Relaxed structures: LaY2Ir7Cu2

In LaY2Ir7Cu2, one Y atom in 6 was replaced by Ca, Sc or Lu. All runs used one cell of 36 atoms, in which the atoms and the lattice relaxed.

LaY2Ir7Cu2 (C2/m), relaxed in r2SCAN:
{"group": "C2/m", "cell": {"a": 9.23, "b": 5.33, "c": 8.97, "beta": 110.05}, "sites": [["Cu", "4i", 0.1657, 0.5, 0.9968], ["Ir", "2d", 0, 0.5, 0.5], ["Ir", "4i", 0.0852, 0.5, 0.248], ["Ir", "8j", 0.1686, 0.2461, 0.7519], ["La", "2a", 0, 0, 0], ["Y", "4i", 0.1409, 0, 0.4227]]}

LaY2Ir7Cu2 (C2/m), relaxed in PBEsol:
{"group": "C2/m", "cell": {"a": 9.171, "b": 5.295, "c": 8.918, "beta": 110.04}, "sites": [["Cu", "4i", 0.1657, 0.5, 0.9969], ["Ir", "2d", 0, 0.5, 0.5], ["Ir", "4i", 0.085, 0.5, 0.2478], ["Ir", "8j", 0.1686, 0.2463, 0.7521], ["La", "2a", 0, 0, 0], ["Y", "4i", 0.141, 0, 0.423]]}

LaY2Ir7Cu2 (C2/m), relaxed in HSE06:
{"group": "C2/m", "cell": {"a": 9.199, "b": 5.313, "c": 8.983, "beta": 109.96}, "sites": [["Cu", "4i", 0.1656, 0.5, 0.9964], ["Ir", "2d", 0, 0.5, 0.5], ["Ir", "4i", 0.0864, 0.5, 0.2507], ["Ir", "8j", 0.1678, 0.2458, 0.7492], ["La", "2a", 0, 0, 0], ["Y", "4i", 0.141, 0, 0.4228]]}

Ca substituting for Y in LaY2Ir7Cu2 (C2/m), 1 in 6, relaxed in r2SCAN:
36
Lattice="0 3.0743 -8.4296 7.9898 -4.6132 -0.0007 -7.9898 -4.6132 -0.0007" pbc="T T T"
Cu -5.326 -3.073 -8.4
Cu -0.003 -3.081 -8.408
Cu 5.33 -3.081 -8.408
La -2.665 -1.54 -8.428
La 2.663 -1.537 -8.377
La 0.001 3.073 -8.428
Ir -1.355 -3.86 -6.34
Ir 1.343 -3.87 -6.346
Ir 3.984 -3.87 -6.346
Ir -3.967 -3.843 -6.345
Ir -5.327 -1.511 -6.34
Ir -0.018 -1.519 -6.347
Ir 5.345 -1.519 -6.347
Ir -1.308 0.753 -6.339
Ir 1.304 0.771 -6.344
Y 0.002 -6.151 -4.869
Y -2.665 -1.538 -4.869
Ca 2.663 -1.539 -4.864
Ir -5.326 -3.056 -4.217
Ir -0.017 -3.087 -4.218
Ir 5.343 -3.087 -4.218
Y -2.696 -4.633 -3.578
Y 2.663 -4.576 -3.564
Y 0.032 -0.02 -3.577
Ir -1.307 -6.912 -2.098
Ir 1.313 -6.901 -2.096
Ir -5.327 -4.633 -2.077
Ir -0.004 -4.637 -2.092
Ir 5.331 -4.637 -2.092
Ir -3.976 -2.287 -2.095
Ir -1.356 -2.299 -2.097
Ir 1.351 -2.296 -2.075
Ir 3.975 -2.296 -2.075
Cu -5.327 -3.068 -0.029
Cu 0 -3.077 -0.029
Cu 5.327 -3.077 -0.029

Ca substituting for Y in LaY2Ir7Cu2 (C2/m), 1 in 6, relaxed in PBEsol:
36
Lattice="0 3.0546 -8.3822 7.9383 -4.5835 -0.0006 -7.9383 -4.5835 -0.0006" pbc="T T T"
Cu -5.292 -3.053 -8.355
Cu -0.003 -3.061 -8.362
Cu 5.295 -3.061 -8.362
La -2.647 -1.53 -8.381
La 0.001 3.054 -8.38
La 2.646 -1.527 -8.335
Ir -3.943 -3.819 -6.31
Ir -1.345 -3.834 -6.307
Ir 1.334 -3.842 -6.311
Ir 3.958 -3.842 -6.311
Ir -5.292 -1.503 -6.307
Ir -0.016 -1.51 -6.312
Ir 5.308 -1.51 -6.312
Ir -1.301 0.749 -6.306
Ir 1.297 0.765 -6.309
Y 0.001 -6.112 -4.838
Y -2.647 -1.528 -4.838
Ca 2.646 -1.529 -4.832
Ir -0.015 -3.066 -4.193
Ir 5.308 -3.066 -4.193
Ir -5.292 -3.037 -4.193
Y -2.675 -4.601 -3.56
Y 0.029 -0.018 -3.56
Y 2.646 -4.55 -3.549
Ir -1.3 -6.868 -2.084
Ir 1.306 -6.857 -2.082
Ir -5.292 -4.602 -2.065
Ir -0.004 -4.606 -2.079
Ir 5.297 -4.606 -2.079
Ir -3.952 -2.274 -2.081
Ir -1.346 -2.285 -2.083
Ir 1.341 -2.282 -2.063
Ir 3.951 -2.282 -2.063
Cu 0 -3.058 -0.026
Cu 5.292 -3.058 -0.026
Cu -5.292 -3.048 -0.027

Ca substituting for Y in LaY2Ir7Cu2 (C2/m), 1 in 6, relaxed in HSE06:
36
Lattice="0 3.0645 -8.4487 7.9645 -4.598 -0.0004 -7.9645 -4.598 -0.0004" pbc="T T T"
Cu -5.31 -3.061 -8.416
Cu -0.004 -3.07 -8.425
Cu 5.313 -3.07 -8.425
La -2.657 -1.535 -8.446
La 2.655 -1.53 -8.388
La 0.003 3.063 -8.446
Ir 1.336 -3.864 -6.339
Ir 3.974 -3.864 -6.339
Ir -3.948 -3.821 -6.338
Ir -1.353 -3.849 -6.329
Ir -5.31 -1.502 -6.33
Ir -0.028 -1.512 -6.341
Ir 5.338 -1.512 -6.341
Ir -1.302 0.749 -6.329
Ir 1.293 0.777 -6.337
Y 0.002 -6.131 -4.878
Y -2.657 -1.533 -4.878
Ca 2.655 -1.534 -4.876
Ir -0.017 -3.077 -4.227
Ir 5.327 -3.077 -4.227
Ir -5.31 -3.044 -4.227
Y -2.687 -4.618 -3.586
Y 2.655 -4.561 -3.571
Y 0.032 -0.02 -3.586
Ir -1.302 -6.887 -2.126
Ir 1.305 -6.879 -2.126
Ir -5.31 -4.619 -2.101
Ir -0.002 -4.625 -2.122
Ir 5.312 -4.625 -2.122
Ir -3.959 -2.281 -2.125
Ir -1.353 -2.289 -2.126
Ir 1.348 -2.289 -2.099
Ir 3.962 -2.289 -2.099
Cu -5.31 -3.056 -0.033
Cu -0.001 -3.068 -0.032
Cu 5.311 -3.068 -0.032

Sc substituting for Y in LaY2Ir7Cu2 (C2/m), 1 in 6, relaxed in r2SCAN:
36
Lattice="0 3.0698 -8.4133 7.9772 -4.6053 -0.0002 -7.9772 -4.6053 -0.0002" pbc="T T T"
Cu -5.318 -3.076 -8.382
Cu 0.005 -3.068 -8.385
Cu 5.313 -3.068 -8.385
La 2.659 -1.54 -8.4
Ir -3.989 -3.891 -6.306
Ir -1.349 -3.847 -6.333
Ir 1.374 -3.813 -6.31
Ir 3.944 -3.813 -6.31
Ir -5.318 -1.516 -6.326
Ir 0.045 -1.51 -6.312
Ir 5.273 -1.51 -6.312
Ir 1.33 0.715 -6.306
Ir -1.31 0.758 -6.333
Y 0 -6.14 -4.864
Y -2.659 -1.534 -4.863
Sc 2.659 -1.538 -4.868
Ir -5.318 -3.105 -4.204
Ir 0.026 -3.053 -4.207
Ir 5.292 -3.053 -4.207
Y -2.678 -4.616 -3.57
Y 2.659 -4.585 -3.565
Y 0.019 -0.011 -3.569
Ir -1.307 -6.898 -2.087
Ir 1.31 -6.895 -2.087
Ir -5.318 -4.636 -2.098
Ir -0.004 -4.628 -2.089
Ir 5.322 -4.628 -2.089
Ir -3.97 -2.29 -2.087
Ir -1.352 -2.293 -2.087
Ir 1.356 -2.287 -2.104
Ir 3.962 -2.287 -2.104
La -2.654 -4.603 -0.004
La 7.973 -4.603 -0.004
Cu -5.318 -3.085 -0.026
Cu 0.01 -3.061 -0.028
Cu 5.308 -3.061 -0.028

Sc substituting for Y in LaY2Ir7Cu2 (C2/m), 1 in 6, relaxed in PBEsol:
36
Lattice="0 3.0502 -8.3658 7.9264 -4.5762 -0.0003 -7.9264 -4.5762 -0.0003" pbc="T T T"
La 2.642 -1.532 -8.351
Cu -5.284 -3.058 -8.337
Cu 0.004 -3.049 -8.339
Cu 5.28 -3.049 -8.339
Ir -3.962 -3.861 -6.274
Ir -1.339 -3.823 -6.299
Ir 1.361 -3.793 -6.279
Ir 3.923 -3.793 -6.279
Ir -5.284 -1.508 -6.291
Ir 0.04 -1.502 -6.281
Ir 5.244 -1.502 -6.281
Ir 1.32 0.716 -6.273
Ir -1.303 0.754 -6.298
Y 0 -6.101 -4.832
Y -2.642 -1.525 -4.831
Sc 2.642 -1.529 -4.837
Ir -5.284 -3.082 -4.18
Ir 0.023 -3.036 -4.184
Ir 5.261 -3.036 -4.184
Y -2.66 -4.586 -3.552
Y 0.018 -0.01 -3.552
Y 2.642 -4.557 -3.548
Ir -1.301 -6.856 -2.074
Ir 1.303 -6.852 -2.074
Ir -5.284 -4.605 -2.083
Ir -0.003 -4.597 -2.076
Ir 5.288 -4.597 -2.076
Ir -3.945 -2.276 -2.073
Ir -1.342 -2.279 -2.074
Ir 1.346 -2.274 -2.09
Ir 3.938 -2.274 -2.09
La -2.638 -4.573 -0.004
La 7.922 -4.573 -0.004
Cu -5.284 -3.066 -0.025
Cu 0.011 -3.042 -0.027
Cu 5.273 -3.042 -0.027

Sc substituting for Y in LaY2Ir7Cu2 (C2/m), 1 in 6, relaxed in HSE06:
36
Lattice="0 3.0606 -8.433 7.9521 -4.5897 0.0004 -7.9521 -4.5897 0.0004" pbc="T T T"
Cu -5.301 -3.065 -8.4
Cu 0.006 -3.055 -8.401
Cu 5.295 -3.055 -8.401
La 2.651 -1.537 -8.415
Ir -3.982 -3.889 -6.296
Ir -1.345 -3.832 -6.33
Ir 1.378 -3.79 -6.299
Ir 3.924 -3.79 -6.299
Ir -5.301 -1.509 -6.319
Ir 0.058 -1.501 -6.302
Ir 5.244 -1.501 -6.302
Ir 1.331 0.701 -6.296
Ir -1.306 0.758 -6.33
Y 0 -6.117 -4.877
Y -2.651 -1.528 -4.878
Sc 2.651 -1.534 -4.862
Ir -5.301 -3.098 -4.211
Ir 0.028 -3.04 -4.215
Ir 5.274 -3.04 -4.215
Y -2.666 -4.598 -3.579
Y 2.651 -4.574 -3.571
Y 0.015 -0.008 -3.579
Ir -1.301 -6.875 -2.113
Ir 1.306 -6.87 -2.112
Ir -5.301 -4.624 -2.129
Ir -0.006 -4.614 -2.116
Ir 5.307 -4.614 -2.116
Ir -3.956 -2.28 -2.113
Ir -1.35 -2.285 -2.114
Ir 1.354 -2.277 -2.134
Ir 3.948 -2.277 -2.134
La -2.644 -4.585 -0.005
La 7.945 -4.585 -0.005
Cu -5.301 -3.08 -0.028
Cu 0.012 -3.049 -0.031
Cu 5.289 -3.049 -0.031

Lu substituting for Y in LaY2Ir7Cu2 (C2/m), 1 in 6, relaxed in r2SCAN:
36
Lattice="0 3.0736 -8.4196 7.9878 -4.6113 -0.0003 -7.9878 -4.6113 -0.0003" pbc="T T T"
Cu -5.325 -3.078 -8.392
Cu 0.003 -3.074 -8.393
Cu 5.323 -3.074 -8.393
La 2.663 -1.54 -8.412
Ir -3.982 -3.874 -6.322
Ir -1.351 -3.853 -6.335
Ir 1.364 -3.839 -6.324
Ir 3.962 -3.839 -6.324
Ir -5.325 -1.516 -6.331
Ir 0.021 -1.512 -6.326
Ir 5.304 -1.512 -6.326
Ir 1.32 0.737 -6.322
Ir -1.311 0.758 -6.335
Y 0 -6.148 -4.865
Y -2.662 -1.537 -4.865
Lu 2.663 -1.539 -4.854
Ir -5.325 -3.093 -4.21
Ir 0.014 -3.065 -4.211
Ir 5.311 -3.065 -4.211
Y -2.666 -4.613 -3.564
Y 2.663 -4.608 -3.561
Y 0.004 -0.002 -3.563
Ir -1.31 -6.906 -2.09
Ir 1.311 -6.905 -2.089
Ir -5.325 -4.639 -2.095
Ir -0.001 -4.634 -2.09
Ir 5.326 -4.634 -2.09
Ir -3.974 -2.294 -2.089
Ir -1.352 -2.294 -2.089
Ir 1.355 -2.292 -2.099
Ir 3.97 -2.292 -2.099
La -2.66 -4.61 -0.001
La 7.985 -4.61 -0.001
Cu -5.325 -3.082 -0.028
Cu 0.005 -3.069 -0.029
Cu 5.32 -3.069 -0.029

Lu substituting for Y in LaY2Ir7Cu2 (C2/m), 1 in 6, relaxed in PBEsol:
36
Lattice="0 3.054 -8.3724 7.9367 -4.582 -0.0004 -7.9367 -4.582 -0.0004" pbc="T T T"
La 2.646 -1.531 -8.365
Cu -5.291 -3.059 -8.346
Cu 0.002 -3.054 -8.347
Cu 5.289 -3.054 -8.347
Ir -3.956 -3.845 -6.289
Ir -1.342 -3.828 -6.301
Ir 1.352 -3.817 -6.292
Ir 3.939 -3.817 -6.292
Ir -5.291 -1.508 -6.297
Ir 0.017 -1.504 -6.293
Ir 5.274 -1.504 -6.293
Ir 1.311 0.737 -6.289
Ir -1.304 0.754 -6.3
Y 0 -6.109 -4.833
Y -2.645 -1.527 -4.833
Lu 2.646 -1.529 -4.826
Ir -5.291 -3.071 -4.186
Ir 0.012 -3.047 -4.188
Ir 5.279 -3.047 -4.188
Y -2.649 -4.584 -3.546
Y 2.646 -4.58 -3.544
Y 0.003 -0.002 -3.546
Ir -1.303 -6.862 -2.076
Ir 1.304 -6.862 -2.076
Ir -5.291 -4.608 -2.081
Ir -0.001 -4.603 -2.076
Ir 5.292 -4.603 -2.076
Ir -3.949 -2.28 -2.075
Ir -1.342 -2.28 -2.076
Ir 1.345 -2.278 -2.085
Ir 3.946 -2.278 -2.085
La -2.643 -4.58 -0.001
La 7.934 -4.58 -0.001
Cu -5.291 -3.063 -0.026
Cu 0.006 -3.05 -0.027
Cu 5.286 -3.05 -0.027

Lu substituting for Y in LaY2Ir7Cu2 (C2/m), 1 in 6, relaxed in HSE06:
36
Lattice="0 3.0643 -8.4397 7.9641 -4.5963 0.0001 -7.9641 -4.5963 0.0001" pbc="T T T"
Cu -5.309 -3.067 -8.409
Cu 0.002 -3.063 -8.41
Cu 5.307 -3.063 -8.41
La 2.655 -1.536 -8.43
Ir -3.969 -3.862 -6.315
Ir -1.349 -3.84 -6.328
Ir 1.361 -3.826 -6.317
Ir 3.948 -3.826 -6.317
Ir -5.309 -1.509 -6.323
Ir 0.021 -1.505 -6.319
Ir 5.288 -1.505 -6.319
Ir 1.315 0.734 -6.315
Ir -1.306 0.756 -6.328
Y 0 -6.127 -4.876
Y -2.655 -1.531 -4.876
Lu 2.655 -1.534 -4.861
Ir -5.309 -3.08 -4.219
Ir 0.011 -3.056 -4.221
Ir 5.298 -3.056 -4.221
Y -2.657 -4.597 -3.572
Y 2.655 -4.595 -3.568
Y 0.002 -0.001 -3.572
Ir -1.305 -6.883 -2.117
Ir 1.306 -6.882 -2.116
Ir -5.309 -4.626 -2.122
Ir -0.002 -4.621 -2.117
Ir 5.311 -4.621 -2.117
Ir -3.961 -2.285 -2.116
Ir -1.35 -2.286 -2.117
Ir 1.352 -2.284 -2.125
Ir 3.957 -2.284 -2.125
La -2.651 -4.594 -0.001
La 7.961 -4.594 -0.001
Cu -5.309 -3.073 -0.03
Cu 0.005 -3.059 -0.032
Cu 5.305 -3.059 -0.032
